Computed properties of Ti2SiPTe2 (P-4m2)

Ti2SiPTe2 was modelled from Hf2SiAsTe2 (P-4m2; itself a constructed crystal) by replacing As by P, then replacing Hf by Ti.

The geometry is from r2SCAN+D3(BJ) (our DFT code, 500 eV cutoff) under symmetry constraints. Values from the hybrid HSE06+D3(BJ) (our DFT code) and rVV10 (our DFT code) follow a separate relaxation.

Computing times, on virtual CPUs of a shared AMD EPYC server
Method | k-points | One run
r2SCAN+D3(BJ) (our DFT code) | 10×10×4 | 51 s on 1 CPU
rVV10 (our DFT code) | 10×10×4 | 31 s on 1 CPU
r2SCAN-L (VASP) | 10×10×4 | not given
SCAN (GPAW) | 10×10×4 | not given
HSE06+D3(BJ) (our DFT code) | 8×8×3 | 55 s on 2 CPUs
PBEsol+DMFT (w2dynamics) | 10×10×4 | not given
One run is the wall time to compute the 6-atom cell from scratch, at fixed geometry with those k-points, plus any analysis of its bands, orbitals and charges, which differs between methods. DMFT's k-points and times are for primitive cells, which can have fewer atoms, and one run covers its bands and all the iterations of its loop.

The formation energy's elemental references include orthorhombic P. HSE06+D3(BJ) (our DFT code): In tests on layered crystals, this functional made a layer's own lattice about 1% too small, and put the layers about 3% too close. HSE06+D3(BJ) tends to make a metal's bands too wide and its moments too large, so a GGA is often nearer to measurement. The density of states is a broadened average over interpolated bands, and can be 20% or more from the value at the Fermi level itself.

Tetragonal, P-4m2 (No. 115), with a = 3.504 Å, c = 9.741 Å
Si 1a (0, 0, 0)
P 1b (1/2, 1/2, 0)
Te 2g (0, 1/2, 0.336)
Ti 2g (1/2, 0, 0.196)

Property | r2SCAN+D3(BJ) | HSE06+D3(BJ) | rVV10
Formation energy (eV/atom) | −0.819 | −0.893 | −0.627
Volume per atom (Å³) | 19.93 | 18.27 | 20.94
Bulk modulus (GPa) | n/a | 76 | 52
Density of states at E_F (states/eV per atom) | 0.31 | 0.24 | 0.35
Shear modulus (GPa) | n/a | 56 | 32
Highest phonon at Γ (cm⁻¹) | 393 | 420 | 368

It has no band gap in r2SCAN+D3(BJ), and the states at the Fermi level are mainly Ti d. It has none in HSE06+D3(BJ) either. Dynamical mean-field theory (PBEsol+DMFT in w2dynamics; U = 3.7 eV and J = 0.57 eV on Ti d; a static U of 2 eV on P p and 2 eV on Te p) describes the paramagnet at 600 K. Such results depend on U and J, and some true Mott insulators stay metals. The paramagnet is a Fermi liquid. It has a mass enhancement of 1.1 and no large unscreened d moment.

At 0 K, r2SCAN+D3(BJ) finds no imaginary vibration at the zone centre.